Relaxed structures from a DFT study of an ordered monolayer of the amine C18H39N (R-NH2 → RNH2*, R = octadecyl) on bare anatase TiO2(101)

They can include metastable forms, forms that only their symmetry keeps from distorting, and reference structures, such as a clean host or a free molecule. Many lattices were held, and may come from another functional. Learned potentials proposed many of the starting structures, and made any amorphous part.

A slab (36 C, 78 H, 2 N, 32 O and 16 Ti atoms), relaxed in rev-vdW-DF2 with the first 12 atoms held:
164
Lattice="1.8875 5.1237 0 -7.5501 0 0 0 0 60" pbc="T T F"
O -3.777 1.525 1
O -0.002 1.525 1
O -5.664 3.627 1.66
O -1.889 3.627 1.66
Ti -3.776 3.12 1.878
Ti -0.001 3.12 1.878
Ti -3.777 0.345 2.408
Ti -0.002 0.345 2.408
O -3.777 5.083 2.402
O -0.002 5.083 2.402
O -3.776 2.171 3.378
O -0.001 2.171 3.378
O -5.663 5.034 4.473
O -1.89 5.033 4.476
Ti -3.777 1.652 5.333
Ti -0.004 1.655 5.331
O -5.665 2.067 5.393
O -1.89 2.068 5.391
O -3.777 3.564 5.983
O -0.003 3.565 5.974
Ti -5.665 3.939 6.052
Ti -1.89 3.94 6.057
O -3.772 0.621 6.888
O -0.008 0.625 6.886
O -5.672 3.537 8.022
O -1.884 3.534 8.035
Ti -3.779 0.204 8.847
Ti -0.003 0.214 8.84
O -5.665 0.609 8.912
O -1.891 0.598 8.939
O -3.776 2.089 9.517
O -0.004 2.089 9.54
Ti -5.662 2.482 9.603
Ti -1.892 2.479 9.626
O -5.643 4.279 10.41
O -1.91 4.277 10.43
O -5.638 2.06 11.555
O -1.912 2.063 11.586
Ti -5.666 3.915 12.392
Ti -1.886 3.892 12.412
O -0.009 4.312 12.422
O -3.767 4.307 12.493
Ti -5.659 1.116 13.144
O 0.005 0.634 13.219
Ti -1.891 1.117 13.2
O -3.779 0.627 13.265
O -5.702 2.839 13.923
O -1.843 2.787 13.986
H -0.769 4.286 14.951
H 0.844 4.325 14.954
N 0.023 4.925 15.14
N -5.67 0.686 15.431
H -6.503 1.234 15.679
H -4.864 1.272 15.678
H -4.608 3.928 15.837
H -2.856 3.975 15.849
C -3.75 4.535 16.174
C -1.881 0.181 16.558
H -2.795 0.769 16.763
H -1.03 0.858 16.762
H -0.768 3.401 17.185
H 0.993 3.514 17.229
C 0.066 4.073 17.465
C -3.766 4.738 17.692
H -6.568 0.175 17.973
H -4.802 0.264 17.978
H -4.529 2.773 18.203
H -2.766 2.901 18.258
C -3.7 3.444 18.504
C 0.011 4.349 18.966
H -0.926 4.884 19.215
H 0.838 5.026 19.258
H -0.722 2.379 19.461
H -6.514 2.53 19.53
C 0.094 3.057 19.78
C -3.766 3.686 20.015
H -4.706 4.218 20.26
H -2.947 4.369 20.312
H -4.486 1.713 20.539
H -2.729 1.883 20.61
C -3.677 2.405 20.846
C 0.015 3.258 21.293
H -0.933 3.77 21.548
H 0.825 3.938 21.62
H -0.697 1.263 21.731
H -6.491 1.436 21.815
C 0.109 1.944 22.07
C -3.762 2.639 22.356
H -4.711 3.155 22.597
H -2.954 3.33 22.668
H -4.465 0.652 22.843
H -2.711 0.836 22.927
C -3.664 1.346 23.167
C 0.018 2.118 23.585
H -0.932 2.625 23.842
H 0.825 2.797 23.927
H -0.693 0.119 24.004
H -6.487 0.292 24.092
C 0.112 0.797 24.349
C -3.76 1.55 24.68
H -4.711 2.06 24.924
H -2.955 2.236 25.011
H -2.58 4.68 25.127
H -0.825 4.858 25.219
C -3.665 0.242 25.466
C 0.018 0.962 25.866
H -0.93 1.471 26.123
H -6.724 1.637 26.212
H 1.184 4.089 26.279
H -4.609 4.252 26.368
C -5.557 4.762 26.626
C -3.765 0.42 26.982
H -4.715 0.931 27.231
H -2.959 1.098 27.326
H -2.6 3.548 27.401
H -0.844 3.713 27.495
C -1.793 4.224 27.749
C -5.65 4.926 28.143
H -0.934 0.316 28.399
H -6.727 0.474 28.489
H -6.378 2.931 28.556
H -4.62 3.091 28.65
C -5.569 3.603 28.904
C -1.891 4.385 29.266
H -2.838 4.898 29.522
H -1.08 5.055 29.617
H -2.622 2.389 29.67
H -0.865 2.545 29.763
C -1.812 3.058 30.021
C -5.666 3.768 30.42
H 0.937 4.283 30.673
H -6.402 1.776 30.835
H -4.856 4.438 30.769
H -4.644 1.93 30.932
C -5.59 2.446 31.183
C -1.907 3.209 31.54
H -2.848 3.731 31.8
H -2.663 1.221 31.935
H -1.089 3.867 31.894
H -0.903 1.352 32.019
C -1.841 1.876 32.286
C -5.69 2.616 32.699
H 0.918 3.141 32.946
H -4.875 3.28 33.045
H -6.453 0.638 33.132
H -4.693 0.764 33.215
C -5.629 1.297 33.47
C -1.925 2.019 33.806
H -2.86 2.547 34.075
H -2.704 0.043 34.198
H -0.944 0.146 34.25
H -1.1 2.667 34.159
C -1.868 0.68 34.542
C -5.714 1.476 34.987
H -6.636 2.034 35.235
H -4.877 2.115 35.323
H -4.655 4.638 35.462
H -2.879 4.712 35.537
C -5.69 0.152 35.75
C -1.92 0.82 36.063
H -2.848 1.322 36.384
H -1.074 1.42 36.435
H 0.009 4.963 36.563
H -5.743 0.308 36.838

A slab (36 C, 78 H, 2 N, 32 O and 16 Ti atoms), relaxed in rev-vdW-DF2 with the first 12 atoms held:
164
Lattice="1.8875 5.1237 0 -7.5501 0 0 0 0 60" pbc="T T F"
O -3.777 1.525 1
O -0.002 1.525 1
O -5.664 3.627 1.66
O -1.889 3.627 1.66
Ti -3.776 3.12 1.878
Ti -0.001 3.12 1.878
Ti -3.777 0.345 2.408
Ti -0.002 0.345 2.408
O -3.777 5.083 2.402
O -0.002 5.083 2.402
O -3.776 2.171 3.378
O -0.001 2.171 3.378
O -5.662 5.035 4.469
O -1.888 5.031 4.479
Ti -3.773 1.646 5.337
Ti -0.002 1.663 5.337
O -5.661 2.066 5.392
O -1.888 2.066 5.395
O -3.774 3.566 5.978
O 0.001 3.563 5.977
Ti -5.658 3.947 6.027
Ti -1.89 3.942 6.062
O -3.769 0.615 6.894
O -0.004 0.618 6.885
O -5.658 3.529 8.006
O -1.885 3.518 8.04
Ti -3.767 0.172 8.864
Ti -0.002 0.204 8.853
O -5.658 0.582 8.918
O -1.885 0.576 8.941
O -3.768 2.073 9.524
O 0.003 2.073 9.514
Ti -5.651 2.475 9.542
Ti -1.888 2.466 9.641
O -5.661 4.242 10.421
O -1.883 4.247 10.441
O -5.656 2.002 11.499
O -1.868 1.999 11.595
Ti -5.658 3.855 12.43
Ti -1.878 3.809 12.473
O -3.768 4.221 12.459
O 0.007 4.247 12.498
Ti -5.651 1.058 13.005
Ti -1.898 1.029 13.21
O 0.036 0.547 13.26
O -3.789 0.558 13.29
O -5.666 2.673 13.901
O -1.897 2.736 13.972
N -1.708 0.419 15.406
H 0.922 4.844 15.567
H -5.141 3.092 15.693
H -1.331 1.307 15.761
H -1.34 4.174 15.825
H -3.712 0.749 15.947
C -2.904 0.039 16.192
N -5.214 3.269 16.706
H -5.875 1.219 16.955
H 0.429 2.472 17.066
H -4.266 3.217 17.092
C -6.068 2.249 17.33
C -2.648 0.008 17.7
H 0.234 4.689 17.886
H -2.603 1.044 18.09
H -1.813 3.292 18.098
H -2.83 4.736 18.234
C -1.822 4.339 18.464
C -5.912 2.264 18.847
H -4.869 1.987 19.102
H -6.767 0.303 19.197
H -6.046 3.302 19.209
H -0.37 1.63 19.351
C -6.878 1.335 19.582
C -1.604 4.345 19.977
H -0.565 4.031 20.198
H -3.579 0.259 20.355
H -2.475 2.405 20.368
H -3.617 3.746 20.512
C -2.576 3.445 20.739
C -6.673 1.347 21.099
H -5.631 1.054 21.33
H 0.767 2.384 21.474
H -5.634 4.519 21.493
H -1.129 0.723 21.627
C -0.086 0.434 21.86
C -2.358 3.463 22.251
H -1.312 3.176 22.475
H -3.193 1.507 22.647
H -2.472 4.501 22.624
H -4.357 2.828 22.789
C -3.311 2.545 23.016
C 0.123 0.46 23.375
H -6.382 0.177 23.607
H 0.004 1.499 23.742
H 1.176 3.627 23.774
H 0.01 4.948 23.907
C 1.056 4.667 24.14
C -3.094 2.571 24.528
H -2.047 2.291 24.755
H -3.917 0.61 24.929
H -3.216 3.609 24.897
H -5.09 1.925 25.062
C -4.043 1.649 25.294
C 1.264 4.695 25.654
H -5.241 4.415 25.888
H -0.747 0.61 26.021
H 0.437 2.735 26.053
H -0.736 4.051 26.181
C 0.31 3.774 26.417
C -3.833 1.682 26.807
H -2.786 1.406 27.041
H -3.959 2.721 27.172
H -2.768 4.845 27.207
H -5.831 1.035 27.333
C -4.784 0.76 27.57
C 0.514 3.806 27.932
H -5.99 3.53 28.169
H -0.308 1.844 28.333
H 0.386 4.844 28.297
H -1.485 3.157 28.458
C -0.438 2.884 28.695
C -4.582 0.794 29.085
H -3.535 0.522 29.322
H -4.713 1.833 29.448
H -3.513 3.955 29.481
H -6.579 0.143 29.606
C -3.645 4.994 29.845
C -0.235 2.919 30.21
H 0.813 2.649 30.447
H -1.046 0.955 30.616
H -0.368 3.958 30.572
H -2.23 2.261 30.739
C -1.181 1.994 30.976
C -3.444 5.027 31.359
H -2.397 4.754 31.597
H -5.462 0.942 31.722
H -4.265 3.065 31.754
H -5.441 4.377 31.881
C -4.395 4.103 32.119
C -0.976 2.034 32.491
H 0.073 1.771 32.726
H -1.773 0.065 32.897
H -1.116 3.072 32.851
H -2.966 1.362 33.016
C -1.916 1.103 33.257
C -4.193 4.133 33.633
H -3.147 3.857 33.87
H -6.208 0.048 33.999
H -5.012 2.174 34.035
H -6.189 3.485 34.148
C -5.146 3.213 34.394
C -1.722 1.142 34.773
H -0.671 0.892 35.017
H -1.876 2.176 35.137
H -0.607 4.286 35.165
H -3.706 0.443 35.266
C -2.659 0.195 35.525
C -4.942 3.263 35.908
H -3.919 2.958 36.18
H -5.093 4.286 36.291
H -5.644 2.599 36.438
C -2.482 0.241 37.042
H 0.43 5.083 37.332
H -2.671 1.254 37.434
H -1.287 4.676 37.551

A slab (36 C, 78 H, 2 N, 32 O and 16 Ti atoms), relaxed in rev-vdW-DF2 with the first 12 atoms held:
164
Lattice="1.8875 5.1237 0 -7.5501 0 0 0 0 60" pbc="T T F"
O -3.777 1.525 1
O -0.002 1.525 1
O -5.664 3.627 1.66
O -1.889 3.627 1.66
Ti -3.776 3.12 1.878
Ti -0.001 3.12 1.878
Ti -3.777 0.345 2.408
Ti -0.002 0.345 2.408
O -3.777 5.083 2.402
O -0.002 5.083 2.402
O -3.776 2.171 3.378
O -0.001 2.171 3.378
O -5.665 5.034 4.475
O -1.889 5.035 4.474
Ti -3.778 1.657 5.332
Ti -0.004 1.659 5.332
O -5.667 2.071 5.392
O -1.891 2.07 5.391
O -3.778 3.565 5.982
O -0.003 3.567 5.976
Ti -5.665 3.942 6.05
Ti -1.89 3.945 6.053
O -3.783 0.627 6.885
O -0.002 0.626 6.887
O -5.671 3.537 8.028
O -1.888 3.539 8.024
Ti -3.78 0.211 8.849
Ti -0.007 0.214 8.84
O -5.67 0.606 8.924
O -1.892 0.606 8.925
O -3.781 2.094 9.516
O -0.005 2.089 9.538
Ti -5.666 2.483 9.609
Ti -1.893 2.488 9.609
O -5.666 4.277 10.42
O -1.896 4.281 10.419
O -5.642 2.059 11.576
O -1.912 2.057 11.555
Ti -5.664 3.912 12.391
Ti -1.907 3.885 12.425
O -0.005 4.297 12.444
O -3.778 4.299 12.465
Ti -1.886 1.093 13.138
O 0.005 0.64 13.205
Ti -5.636 1.146 13.186
O -3.781 0.618 13.264
O -1.898 2.782 13.945
O -5.66 2.819 13.97
H -4.021 4.172 14.903
N -1.849 0.033 15.221
H 0.78 4.441 15.199
N -5.898 0.008 15.282
H -0.847 4.641 15.276
H -6.883 0.27 15.379
H -0.858 1.706 15.975
H -2.586 1.697 16.209
C -1.697 1.048 16.27
H -2.338 4.823 16.522
C -5.279 0.008 16.617
H -4.678 2.081 16.856
H -6.386 1.781 17.161
C -5.376 1.361 17.321
H -3.874 4.366 17.262
C -1.494 0.602 17.718
H -0.55 0.032 17.824
H -0.42 5.046 18.036
H -0.669 2.529 18.234
H -2.413 2.411 18.436
C -1.47 1.855 18.598
C -5.117 1.221 18.825
H -4.136 0.736 18.992
H -5.868 0.523 19.247
H -4.381 3.217 19.241
H -6.131 3.043 19.41
C -5.169 2.531 19.61
C -1.285 1.633 20.096
H -0.328 1.112 20.288
H -2.08 0.962 20.476
H -0.518 3.618 20.479
H -2.27 3.478 20.64
C -1.319 2.956 20.864
C -5.003 2.331 21.118
H -4.048 1.807 21.317
H -5.799 1.654 21.484
H -4.242 4.311 21.554
H -5.995 4.161 21.708
C -5.043 3.635 21.916
C -1.169 2.812 22.376
H -0.214 2.302 22.608
H -0.422 4.812 22.728
H -1.967 2.148 22.763
H -2.176 4.662 22.874
C -1.223 4.15 23.113
C -4.894 3.442 23.426
H -3.939 2.925 23.641
H -6.042 0.309 23.841
H -5.692 2.764 23.789
H -0.245 0.145 23.983
C -4.953 4.756 24.206
C -1.083 4.017 24.628
H -0.127 3.511 24.866
H -2.236 0.896 24.993
H -1.88 3.348 25.01
H -3.99 0.737 25.129
C -3.036 0.228 25.369
C -4.814 4.587 25.72
H -3.857 4.08 25.95
H -5.972 1.462 26.114
H -5.61 3.91 26.088
H -0.176 1.296 26.242
C -6.772 0.788 26.481
C -2.903 0.083 26.885
H -0.061 4.698 27.122
H -2.166 2.082 27.269
H -1.814 4.536 27.258
H -3.921 1.924 27.396
C -2.969 1.412 27.636
C -6.646 0.636 27.997
H -5.691 0.13 28.239
H -5.917 2.637 28.387
H -5.557 5.086 28.365
H -0.123 2.473 28.503
C -6.72 1.965 28.75
C -2.845 1.257 29.152
H -1.893 0.745 29.392
H -3.648 0.586 29.516
H -2.107 3.252 29.55
H -3.863 3.097 29.664
C -2.914 2.582 29.909
C -6.604 1.813 30.267
H -5.654 1.302 30.513
H 0.141 1.143 30.63
H -5.869 3.81 30.665
H -0.076 3.654 30.777
C 0.874 3.141 31.023
C -2.801 2.422 31.425
H -1.852 1.906 31.671
H -3.609 1.754 31.783
H -2.055 4.413 31.828
H -3.813 4.268 31.926
C -2.869 3.749 32.182
C 0.987 2.98 32.539
H -5.618 2.457 32.782
H 0.175 2.316 32.896
H -0.007 4.835 33.05
H 1.752 4.96 32.958
C 0.93 4.303 33.303
C -2.771 3.595 33.7
H -1.831 3.07 33.957
H -3.883 0.446 34.107
H -3.589 2.938 34.055
H -5.643 0.336 34.163
C -2.83 4.927 34.448
C 1.021 4.134 34.821
H -5.603 3.581 35.068
H 0.188 3.494 35.165
H -0.041 0.977 35.282
H -1.816 0.9 35.364
C -0.891 0.339 35.577
C -2.773 4.77 35.967
H -3.62 4.168 36.335
H -1.846 4.263 36.28
H -4.697 0.622 36.478
H -0.833 0.19 36.666

A slab (36 C, 78 H, 2 N, 48 O and 24 Ti atoms), relaxed in rev-vdW-DF2 with the first 18 atoms held:
188
Lattice="-9.4376 5.1237 0 -1.8875 -5.1237 0 0 0 60" pbc="T T F"
O -1.889 -3.598 1
O -7.552 1.525 1
O -3.777 1.525 1
O -7.552 -1.496 1.66
O -3.777 -1.496 1.66
O -9.44 3.627 1.66
Ti -5.664 -2.004 1.878
Ti -1.889 -2.004 1.878
Ti -7.551 3.12 1.878
Ti -1.89 -4.779 2.408
O -9.439 -0.04 2.402
O -5.664 -0.04 2.402
O -1.889 -0.04 2.402
Ti -7.552 0.345 2.408
Ti -3.777 0.345 2.408
O -5.664 -2.953 3.378
O -1.889 -2.953 3.378
O -7.552 2.171 3.378
O -7.553 -0.091 4.479
O -3.776 -0.088 4.469
O -9.439 5.031 4.478
Ti -1.886 -3.476 5.337
Ti -7.554 1.651 5.333
Ti -3.776 1.664 5.337
O -3.775 -3.055 5.39
O -9.439 2.065 5.396
O -5.666 2.067 5.394
O -5.665 -1.559 5.978
O -1.887 -1.559 5.981
Ti -3.773 -1.175 6.03
O -7.552 3.563 5.981
Ti -7.556 -1.184 6.058
Ti -9.44 3.943 6.06
O -1.886 -4.508 6.892
O -7.552 0.619 6.894
O -3.779 0.621 6.884
O -7.558 -1.6 8.034
O -3.778 -1.587 8.008
O -9.429 3.524 8.039
Ti -7.556 0.195 8.846
Ti -1.885 -4.943 8.863
Ti -3.775 0.211 8.855
O -9.438 0.585 8.939
O -5.667 0.589 8.933
O -1.886 0.59 8.917
O -5.663 -3.042 9.512
O -1.887 -3.042 9.509
Ti -3.766 -2.635 9.55
O -7.553 2.073 9.552
Ti -9.442 2.471 9.633
Ti -5.668 2.465 9.623
O -7.555 -0.866 10.429
O -3.77 -0.869 10.418
O -9.447 4.257 10.442
O -3.772 -3.1 11.512
O -9.481 2.017 11.584
O -5.634 2.034 11.581
Ti -3.794 -1.255 12.447
Ti -7.547 -1.244 12.401
O -9.448 -0.867 12.463
O -1.899 -0.89 12.483
O -5.662 -0.846 12.453
Ti -9.45 3.823 12.461
Ti -3.775 -4.038 13.025
O -7.547 0.604 13.228
Ti -9.457 1.044 13.185
Ti -5.654 1.11 13.204
O -1.929 -4.555 13.284
O -3.757 0.571 13.28
O -3.825 -2.424 13.923
O -9.417 2.725 13.979
O -5.654 2.791 13.971
H -5.873 -0.916 14.96
H -8.656 -0.713 15.147
N -9.438 -0.046 15.217
N -5.723 0.061 15.257
H -8.399 4.496 15.253
H -3.698 -0.168 15.731
H -6.602 0.366 15.689
H -1.795 -3.378 15.893
H -8.688 1.688 16.133
H -4.21 2.234 16.118
C -4.626 0.118 16.251
C -9.342 0.837 16.399
C -10.715 1.367 16.793
C -4.495 1.499 16.891
H -6.558 2.167 16.85
H -4.804 -0.634 17.044
H -1.886 -4.595 17.19
H -8.884 0.314 17.258
H -0.75 -1.745 17.355
H -3.273 -2.116 17.633
H -3.663 1.454 17.619
C -5.777 1.944 17.602
C -1.188 -2.643 17.835
H -7.148 -1.095 17.899
H -6.163 1.105 18.217
C -2.541 -2.283 18.446
H -7.718 3.707 18.441
C -7.508 -1.952 18.502
H -9.926 2.192 18.643
H -2.15 -0.18 18.75
H -2.92 -3.149 19.026
C -6.929 3.547 19.203
H -6.722 -2.141 19.259
H -4.595 -0.579 19.262
C -2.482 -1.052 19.35
H -8.341 0.516 19.507
H -7.274 2.686 19.808
H -10.807 0.211 19.934
C -3.81 -0.719 20.03
H -1.703 -1.2 20.124
C -8.721 -0.342 20.099
H -3.383 1.383 20.307
H -4.136 -1.584 20.641
C -10.059 0.04 20.734
H -5.836 1.048 20.761
H -7.97 -0.516 20.893
C -3.741 0.527 20.913
H -9.613 2.136 21.041
H -8.553 4.307 21.325
H -2.642 -3.32 21.471
C -5.08 0.888 21.555
C -9.985 1.275 21.632
H -2.981 0.378 21.704
H -6.529 -2.138 21.86
H -5.445 0.026 22.149
C -1.889 -3.481 22.268
H -7.106 2.661 22.279
H -9.235 1.108 22.428
C -5.015 2.125 22.451
H -1.466 -1.379 22.568
H -2.258 -4.34 22.863
H -3.924 -1.738 23.019
C -6.361 2.487 23.08
C -1.824 -2.243 23.163
H -4.268 1.96 23.251
H -7.805 -0.545 23.416
H -6.737 1.62 23.659
C -3.164 -1.891 23.81
H -8.389 4.252 23.812
H -1.065 -2.401 23.954
C -8.187 -1.412 23.992
H -2.752 0.213 24.116
H -3.519 -2.756 24.405
H -5.208 -0.154 24.546
C -7.648 4.072 24.615
C -3.109 -0.654 24.707
H -7.446 -1.589 24.796
H -9.111 1.042 24.954
H -8.028 3.203 25.187
C -4.456 -0.313 25.343
H -2.139 -4.46 25.396
H -2.354 -0.81 25.502
C -9.473 0.169 25.533
H -4.046 1.787 25.678
H -4.815 -1.184 25.926
H -6.507 1.436 26.047
C -10.812 0.515 26.184
H -8.716 -0.004 26.322
C -4.417 0.915 26.253
H -0.97 -2.503 26.466
H -9.273 4.777 26.787
C -5.778 1.253 26.86
H -3.42 -2.88 26.957
C -1.313 -3.366 27.072
H -3.682 0.752 27.064
H -7.246 -1.785 27.256
H -6.159 0.372 27.413
H -7.833 2.979 27.547
C -2.644 -3.017 27.736
C -5.754 2.458 27.8
H -9.981 1.612 27.854
H -2.228 -0.913 27.985
H -2.982 -3.872 28.354
C -7.128 2.797 28.378
H -4.696 -1.259 28.488
C -2.576 -1.761 28.605
H -5.042 2.266 28.626
H -8.626 -0.221 28.787
H -7.519 1.916 28.92
C -3.916 -1.407 29.252
C -8.997 -1.118 29.311
H -1.807 -1.901 29.388
H -8.116 4.237 29.697
H -3.851 -0.483 29.849
H -4.258 -2.215 29.921
H -8.336 -1.293 30.176

A slab (36 C, 78 H, 2 N, 48 O and 24 Ti atoms), relaxed in rev-vdW-DF2 with the first 18 atoms held:
188
Lattice="-5.6626 -5.1237 0 5.6626 -5.1237 0 0 0 60" pbc="T T F"
O -0.002 -8.722 1
O -1.889 -3.598 1
O 1.886 -3.598 1
O -1.889 -6.62 1.66
O 1.886 -6.62 1.66
O -0.002 -1.496 1.66
Ti -0.001 -7.128 1.878
Ti -1.889 -2.004 1.878
Ti 1.886 -2.004 1.878
Ti -0.002 -9.903 2.408
O -3.777 -5.164 2.402
O -0.002 -5.164 2.402
O 3.773 -5.164 2.402
Ti -1.89 -4.779 2.408
Ti 1.885 -4.779 2.408
O -0.001 -8.077 3.378
O -1.889 -2.953 3.378
O 1.886 -2.953 3.378
O -1.89 -5.21 4.48
O 1.886 -5.205 4.471
O 0.002 -0.085 4.478
Ti -0.001 -8.586 5.335
Ti -1.888 -3.466 5.336
Ti 1.888 -3.448 5.335
O -1.887 -8.169 5.394
O 1.887 -8.17 5.392
O -0.001 -3.046 5.393
O -3.775 -6.675 5.986
O 0 -6.674 5.98
O 3.774 -6.674 5.978
Ti 1.888 -6.291 6.031
Ti -1.885 -6.294 6.064
Ti -0.004 -1.173 6.057
O -0.006 -9.617 6.89
O -1.884 -4.494 6.892
O 1.887 -4.487 6.886
O -1.889 -6.704 8.042
O 1.891 -6.692 8.007
O 0 -1.581 8.034
Ti 1.887 -4.883 8.847
Ti -0.002 -10.038 8.851
Ti -1.887 -4.922 8.863
O -3.775 -4.512 8.917
O -0.002 -4.514 8.934
O 3.776 -4.518 8.942
O 0 -8.147 9.517
Ti 1.888 -7.743 9.545
O -1.888 -3.021 9.516
O 1.888 -3.028 9.537
Ti -1.88 -7.756 9.64
Ti -0.009 -2.634 9.624
O -1.893 -5.967 10.442
O 1.873 -5.969 10.413
O 0.013 -0.842 10.43
O 1.898 -8.188 11.507
O -1.871 -8.202 11.588
O -0.01 -3.075 11.578
Ti 1.888 -6.311 12.408
O 3.778 -5.953 12.442
Ti 0.015 -1.245 12.427
Ti -1.885 -6.391 12.463
O -3.768 -5.974 12.481
O -0.014 -5.942 12.475
Ti -3.778 -3.982 13.026
O 1.885 -4.507 13.246
Ti -0.046 -4.015 13.193
Ti 3.786 -4.043 13.2
O 0.034 -9.637 13.256
O -1.923 -4.513 13.303
O 1.867 -7.479 13.915
O -1.866 -7.491 13.975
O -0.048 -2.325 13.964
H 4.398 -6.044 14.94
H 0.526 -5.827 15.115
N 3.92 -5.176 15.235
N 0.12 -4.896 15.295
H 3 -5.48 15.575
H -1.78 -5.649 15.707
H 0.854 -4.316 15.72
H -2.069 -3.184 15.713
H -0.044 -9.263 15.86
H -2.16 -7.886 16.165
C -1.032 -5.019 16.214
C 4.696 -4.532 16.32
C -1.649 -3.681 16.605
C -1.747 -8.518 16.969
H -0.867 -3.007 17.01
H -0.724 -5.554 17.134
H 4.999 -5.278 17.084
H 1.662 -7.312 17.288
H -3.484 -4.62 17.261
H 2.124 -4.562 17.445
H -1.039 -7.884 17.529
H 1.494 -2.145 17.534
C -2.735 -3.908 17.66
C 2.801 -3.825 17.923
C 2.208 -7.771 18.138
C 1.984 -2.626 18.406
H 2.95 -7.02 18.473
H -2.282 -4.41 18.538
H -2.987 -6.987 18.816
H 3.238 -4.352 18.794
H 0.514 -8.846 18.949
H -0.045 -6.354 18.952
H 0.23 -3.722 19.063
H -0.358 -1.273 19.097
C 1.233 -8.071 19.28
C 0.937 -2.968 19.463
C 0.464 -6.857 19.798
C 0.159 -1.749 19.955
H 1.794 -8.528 20.119
H 1.175 -6.111 20.204
H 1.437 -3.453 20.325
H 0.869 -0.991 20.338
H -1.267 -7.976 20.458
H -1.886 -5.531 20.503
H 3.499 -5.515 20.684
H -1.573 -2.842 20.656
C -0.573 -7.213 20.864
C -0.864 -2.083 21.039
C -1.378 -6.012 21.363
C 4.02 -5.991 21.539
H -0.065 -7.695 21.723
H -0.687 -5.248 21.77
H 4.728 -5.23 21.922
H -0.344 -2.561 21.894
H -3.108 -7.14 22.018
H -3.745 -4.701 22.058
H 2.302 -7.104 22.242
H 1.686 -4.655 22.257
C -2.419 -6.373 22.423
C 3.001 -6.334 22.624
C -3.226 -5.171 22.917
C 2.204 -5.126 23.116
H -1.911 -6.85 23.285
H -2.534 -4.401 23.31
H 3.525 -6.801 23.481
H 2.901 -4.359 23.507
H 0.081 -8.977 23.635
H 0.715 -1.171 23.6
H 0.487 -6.252 23.802
H -0.152 -3.812 23.818
C -4.254 -5.526 23.992
C 1.177 -5.478 24.191
C 0.606 -9.447 24.49
C 0.37 -4.276 24.679
H 1.3 -8.677 24.879
H -3.735 -5.997 24.851
H 1.696 -5.944 25.052
H 1.06 -3.502 25.067
H -1.756 -8.143 25.223
H 4.558 -5.455 25.184
H -1.342 -5.408 25.369
H -2.009 -2.985 25.399
C -0.414 -9.805 25.572
C -0.653 -4.633 25.757
C -1.224 -8.61 26.076
C -1.462 -3.435 26.253
H -5.549 -5.15 26.427
H -0.535 -7.834 26.462
H -0.127 -5.099 26.614
H -0.772 -2.65 26.616
H 2.746 -4.64 26.771
H 2.063 -2.211 26.805
H 1.85 -7.268 26.986
H -3.139 -4.584 26.992
C 3.425 -3.856 27.159
C -2.457 -3.791 27.357
C 2.597 -2.673 27.66
C 2.38 -7.724 27.846
H 3.957 -4.316 28.016
H -2.391 -7.013 28.054
H 3.057 -6.94 28.236
H -1.911 -4.232 28.214
H 0.906 -3.836 28.338
H 0.197 -1.401 28.412
H 0.684 -8.878 28.525
H -0.018 -6.441 28.574
C 1.581 -3.057 28.737
C 1.358 -8.097 28.922
C 0.758 -1.87 29.238
C 0.535 -6.905 29.409
H 2.115 -3.523 29.586
H -4.256 -6.218 29.677
H 1.181 -6.128 29.848
H -3.777 -3.435 29.778
H 0.029 -2.174 30.006
H -0.202 -7.203 30.171
